Relaxed point defects in InAl7Sb8 (Pmn21)

Each is one defect in a periodic cell, named by the atoms that it adds and removes. Nearby atoms may have rearranged, and its site needn't be the most stable one. Unless it was free, the lattice is the bulk crystal's, which may come from another functional.

One interstitial H atom (Al56HIn8Sb64, charge +1), loosely relaxed in r2SCAN+rVV10:
129
Lattice="-8.7729 0 6.1918 8.7729 0 6.1918 0 35.1188 0" pbc="T T T"
Al 0.013 14.309 0.011
Al -0.017 18.633 0.011
Sb -2.171 9.98 1.536
Sb -2.181 14.307 1.544
Sb 2.177 18.631 1.545
Sb 2.151 22.953 1.542
Sb 2.151 27.278 1.533
Sb -2.186 1.244 1.708
Sb 2.19 1.254 1.7
In -2.315 33.912 3.038
Al -2.218 3.505 3.091
Al 2.236 3.51 3.09
Al -2.169 7.825 3.098
Al 2.217 7.828 3.099
Al -2.171 12.148 3.102
Al 2.216 12.148 3.104
Al -2.195 16.471 3.108
Al 2.191 16.471 3.108
Al -2.231 20.79 3.108
Al 2.158 20.79 3.108
Al -2.24 25.108 3.102
Al 2.148 25.11 3.1
Al -2.24 29.427 3.099
Al 2.164 29.427 3.097
In 2.283 33.94 3.059
Sb 0.01 3.606 4.548
Sb -4.376 3.545 4.629
Sb 4.392 3.546 4.631
Sb -4.361 7.831 4.631
Sb 4.41 7.831 4.631
Sb 0.024 7.856 4.63
Sb -4.362 12.153 4.636
Sb 0.022 12.16 4.636
Sb 4.408 12.153 4.636
Sb -4.387 16.471 4.642
Sb -0.002 16.471 4.641
Sb 4.384 16.471 4.641
Sb -4.422 20.798 4.643
Sb -0.037 20.79 4.64
Sb 4.35 20.798 4.643
Sb -4.431 25.123 4.637
Sb -0.045 25.098 4.631
Sb 4.338 25.122 4.637
Sb -4.425 29.449 4.632
Sb -0.037 29.381 4.61
Sb 4.349 29.445 4.626
Sb -0.028 33.542 4.597
Sb -4.423 33.863 4.822
Sb 4.406 33.865 4.819
H -0.11 34.88 5.747
In -4.411 1.205 6.158
In 4.424 1.205 6.16
In 8.773 1.199 6.191
Al -8.754 5.663 6.186
Al -4.365 5.691 6.208
Al 0.02 5.717 6.195
Al 4.401 5.692 6.21
Al -8.748 9.993 6.201
Al -4.359 9.998 6.196
Al 0.024 10.013 6.202
Al 4.41 9.998 6.195
Al -4.373 14.313 6.205
Al 0.013 14.317 6.206
Al 4.398 14.313 6.204
Al -4.403 18.633 6.203
Al -0.018 18.63 6.204
Al 4.368 18.633 6.203
Al -0.044 22.941 6.205
Al -4.429 22.957 6.203
Al 4.341 22.956 6.203
Al 8.729 22.959 6.203
Al -0.043 27.237 6.204
Al -4.426 27.277 6.199
Al 4.34 27.277 6.199
Al 8.728 27.283 6.197
Al -0.034 31.455 6.245
Al -4.42 31.592 6.202
Al 4.353 31.588 6.19
Al 8.746 31.611 6.206
In 0.008 1.636 6.477
Sb -6.564 5.659 7.72
Sb -2.171 5.652 7.726
Sb 2.207 5.65 7.73
Sb 6.602 5.654 7.72
Sb -6.553 9.982 7.728
Sb -2.169 9.979 7.733
Sb 2.219 9.978 7.731
Sb -6.567 14.307 7.737
Sb -2.181 14.306 7.739
Sb 2.206 14.305 7.739
Sb -2.211 18.63 7.739
Sb 2.176 18.63 7.738
Sb 6.563 18.631 7.736
Sb -2.237 22.95 7.738
Sb 2.15 22.951 7.737
Sb 6.536 22.952 7.734
Sb -2.235 27.273 7.735
Sb 2.15 27.272 7.735
Sb 6.534 27.276 7.728
Sb -6.608 31.586 7.718
Sb -2.235 31.57 7.716
Sb 2.172 31.568 7.712
Sb 6.541 31.569 7.697
Sb -2.28 1.227 7.944
Sb 2.286 1.218 7.941
Al -2.2 3.513 9.312
Al 2.215 3.507 9.31
Al -2.167 7.823 9.295
Al 2.214 7.824 9.297
Al -2.171 12.146 9.298
Al 2.217 12.145 9.297
Al -2.195 16.47 9.301
Al 2.191 16.47 9.301
Al -2.23 20.789 9.303
Al 2.158 20.789 9.302
Al -2.241 25.106 9.298
Al 2.147 25.106 9.299
Al -2.226 29.425 9.303
Al 2.156 29.424 9.302
In -2.175 33.882 9.299
In 2.161 33.876 9.301
Sb 0.007 3.511 10.798
Sb 0.023 7.826 10.829
Sb 0.023 12.146 10.829
Sb -0.002 16.47 10.834
Sb -0.036 20.799 10.835
Sb -0.047 25.125 10.829
Sb -0.034 29.46 10.829
Sb -0.009 33.875 11.015

One interstitial H atom (Al56HIn8Sb64, charge -1), loosely relaxed in r2SCAN+rVV10:
129
Lattice="-8.7729 0 6.1918 8.7729 0 6.1918 0 35.1188 0" pbc="T T T"
Al -0.007 23.014 0.02
In -0.006 1.148 0.056
Sb -2.207 23.008 1.558
Sb 2.136 27.318 1.582
Sb 2.125 31.621 1.571
Sb -2.213 1.203 1.74
Sb 2.235 1.252 1.68
Al -2.133 29.482 3.006
Al -2.193 3.459 3.121
Al 2.193 3.47 3.113
Al -2.194 7.785 3.099
Al 2.193 7.79 3.097
Al -2.194 12.134 3.093
Al 2.193 12.135 3.093
Al -2.195 16.486 3.096
Al 2.193 16.484 3.094
Al -2.195 20.836 3.1
Al 2.192 20.83 3.095
Al 2.19 25.139 3.097
Al -2.278 25.172 3.15
Al 2.124 29.478 3.142
In 2.205 33.963 3.104
In -2.312 33.901 3.184
Sb -4.386 29.494 4.372
Sb -4.387 3.474 4.623
Sb 0.006 3.471 4.63
Sb 4.386 3.505 4.618
Sb -4.387 7.789 4.64
Sb 0 7.796 4.637
Sb 4.386 7.795 4.64
Sb -4.388 12.139 4.634
Sb -0.001 12.138 4.635
Sb 4.385 12.14 4.635
Sb -4.388 16.491 4.64
Sb 0 16.481 4.636
Sb 4.386 16.482 4.638
Sb 0.003 20.837 4.643
Sb 4.385 20.822 4.637
Sb -4.387 20.852 4.639
Sb -0.02 25.145 4.609
Sb 4.384 25.156 4.635
Sb 4.385 29.488 4.591
Sb -0.049 29.487 4.672
Sb -4.389 25.368 4.782
Sb -0.017 33.903 4.758
Sb 4.384 33.881 4.811
Sb -4.39 33.609 5.001
In -4.386 1.064 6.104
Al -4.387 23.078 6.142
In 0.007 1.149 6.248
In 4.388 1.186 6.209
Al -4.387 5.612 6.204
Al 0.002 5.621 6.192
Al 4.386 5.63 6.211
Al 8.77 5.622 6.191
Al -4.388 9.963 6.188
Al 0 9.965 6.19
Al 4.385 9.967 6.189
Al 8.771 9.965 6.19
Al -4.387 14.314 6.189
Al -0.001 14.311 6.19
Al 4.385 14.311 6.191
Al 8.772 14.311 6.191
Al -4.387 18.678 6.19
Al 0 18.662 6.188
Al 4.385 18.659 6.195
Al 0.003 23.014 6.212
Al 4.385 22.995 6.198
Al -0.01 27.294 6.185
Al 4.385 27.344 6.181
Al 4.385 31.612 6.197
Al -0.01 31.679 6.186
Al -4.388 27.839 6.442
Al -4.39 31.055 6.502
H -4.39 29.455 7.289
Sb -6.584 5.627 7.726
Sb -2.189 5.627 7.726
Sb 2.188 5.619 7.732
Sb 6.586 5.619 7.732
Sb -6.581 9.964 7.729
Sb -2.195 9.963 7.729
Sb 2.194 9.961 7.731
Sb 6.578 9.961 7.731
Sb -6.58 14.307 7.732
Sb -2.194 14.307 7.732
Sb 2.193 14.308 7.733
Sb 6.579 14.308 7.733
Sb -6.582 18.653 7.731
Sb -2.193 18.652 7.731
Sb 2.19 18.657 7.735
Sb 6.581 18.656 7.735
Sb -6.565 22.981 7.718
Sb -2.211 22.981 7.72
Sb 2.204 23.007 7.749
Sb 2.182 27.288 7.698
Sb 6.587 27.286 7.698
Sb 2.177 31.648 7.674
Sb 6.592 31.653 7.675
Sb -2.14 27.316 7.773
Sb -2.132 31.625 7.761
Sb 2.214 1.204 7.93
Sb -2.235 1.251 7.873
Al 2.128 29.481 9.203
Al -2.194 3.47 9.304
Al 2.191 3.459 9.313
Al -2.194 7.789 9.289
Al 2.193 7.786 9.291
Al -2.195 12.134 9.285
Al 2.192 12.134 9.285
Al -2.195 16.484 9.286
Al 2.193 16.486 9.287
Al -2.195 20.829 9.288
Al 2.193 20.836 9.293
Al -2.195 25.139 9.291
Al 2.275 25.171 9.339
Al -2.131 29.479 9.33
In -2.206 33.963 9.299
In 2.313 33.901 9.369
Sb -0.007 3.471 10.821
Sb -0.001 7.796 10.828
Sb -0.002 12.139 10.827
Sb -0.001 16.481 10.828
Sb -0.005 20.837 10.836
Sb 0.018 25.145 10.8
Sb 0.041 29.487 10.865
Sb 0.019 33.904 10.947
Al -0.002 18.662 12.38
Al 0.006 27.294 12.377
Al 0.005 31.68 12.377

One interstitial H atom (Al56HIn8Sb64, atomic moments summing to 0.5 μB), loosely relaxed in r2SCAN+rVV10:
129
Lattice="-8.7729 0 6.1918 8.7729 0 6.1918 0 35.1188 0" pbc="T T T"
In -0.01 1.151 0.045
Al -0.003 5.624 0.001
Al -0.002 14.312 0.001
Al -0.009 23.012 0.021
Sb 2.131 27.314 1.578
Sb 2.125 31.614 1.569
Sb -2.212 1.2 1.739
Sb 2.23 1.244 1.672
Al -2.123 29.481 3.003
Al -2.191 3.462 3.121
Al 2.196 3.47 3.11
Al -2.194 7.787 3.101
Al 2.193 7.792 3.098
Al -2.195 12.135 3.095
Al 2.193 12.135 3.095
Al -2.194 16.488 3.099
Al 2.193 16.484 3.096
Al -2.195 20.838 3.106
Al 2.192 20.826 3.099
Al 2.188 25.135 3.102
Al -2.268 25.177 3.147
Al 2.127 29.473 3.146
In 2.203 33.966 3.102
In -2.312 33.903 3.18
Sb -4.387 29.485 4.353
Sb -4.385 3.465 4.624
Sb 0.009 3.47 4.627
Sb 4.389 3.503 4.616
Sb -4.387 7.788 4.64
Sb 0.001 7.796 4.637
Sb 4.386 7.795 4.64
Sb -4.387 12.142 4.635
Sb -0.001 12.14 4.635
Sb 4.385 12.141 4.635
Sb -4.389 16.503 4.638
Sb 0.001 16.486 4.638
Sb 4.385 16.487 4.64
Sb 0.004 20.841 4.644
Sb 4.385 20.826 4.635
Sb -4.388 20.871 4.64
Sb -0.019 25.145 4.609
Sb 4.383 25.157 4.63
Sb 4.385 29.483 4.588
Sb -0.047 29.483 4.667
Sb -4.388 25.38 4.767
Sb -0.019 33.894 4.759
Sb 4.384 33.878 4.807
Sb -4.392 33.588 4.99
In -4.382 1.058 6.107
In 0.013 1.152 6.237
In 4.39 1.19 6.206
Al -4.386 5.613 6.204
Al 0.005 5.624 6.193
Al 4.387 5.632 6.212
Al -4.387 9.965 6.19
Al 0 9.967 6.192
Al 4.385 9.968 6.191
Al 8.771 9.967 6.192
Al -4.388 14.32 6.19
Al -0.001 14.312 6.193
Al 4.385 14.312 6.194
Al -4.388 18.685 6.194
Al 0.001 18.662 6.191
Al 4.385 18.66 6.2
Al 8.769 18.662 6.192
Al 0.006 23.012 6.213
Al 4.384 22.994 6.199
Al -4.388 23.086 6.163
Al -0.01 27.292 6.182
Al 4.385 27.339 6.18
Al 4.383 31.611 6.194
Al -0.012 31.671 6.187
Al -4.389 27.843 6.464
Al -4.391 31.028 6.519
H -4.39 29.446 7.297
Sb -6.583 5.624 7.725
Sb -2.188 5.626 7.723
Sb 2.189 5.615 7.734
Sb 6.586 5.617 7.732
Sb -6.58 9.964 7.73
Sb -2.194 9.964 7.73
Sb 2.193 9.961 7.732
Sb 6.578 9.961 7.732
Sb -6.58 14.31 7.732
Sb -2.195 14.311 7.732
Sb 2.192 14.312 7.734
Sb 6.578 14.313 7.735
Sb -6.582 18.656 7.731
Sb -2.193 18.656 7.731
Sb 2.191 18.662 7.737
Sb 6.58 18.663 7.737
Sb -6.569 22.984 7.719
Sb -2.206 22.985 7.72
Sb 2.206 23.011 7.749
Sb 6.563 23.012 7.749
Sb 2.182 27.288 7.689
Sb 6.588 27.288 7.69
Sb 2.179 31.646 7.671
Sb 6.587 31.652 7.671
Sb -2.136 27.311 7.769
Sb -2.134 31.62 7.758
Sb -2.227 1.244 7.867
Sb 2.216 1.202 7.927
Al 2.117 29.477 9.2
Al -2.194 3.473 9.3
Al 2.192 3.459 9.316
Al -2.194 7.792 9.29
Al 2.192 7.787 9.292
Al -2.195 12.136 9.286
Al 2.192 12.136 9.287
Al -2.196 16.484 9.289
Al 2.19 16.487 9.29
Al -2.195 20.826 9.29
Al 2.191 20.837 9.297
Al -2.194 25.135 9.297
Al 2.265 25.177 9.337
Al -2.133 29.475 9.332
In -2.204 33.967 9.3
In 2.309 33.903 9.363
Sb -0.008 3.47 10.82
Sb -0.001 7.796 10.829
Sb -0.002 12.141 10.827
Sb -0.004 16.486 10.83
Sb -0.006 20.84 10.836
Sb 0.016 25.144 10.8
Sb 0.038 29.485 10.86
Sb 0.022 33.894 10.95
Al 0.005 27.291 12.372
Al 0.004 31.673 12.378
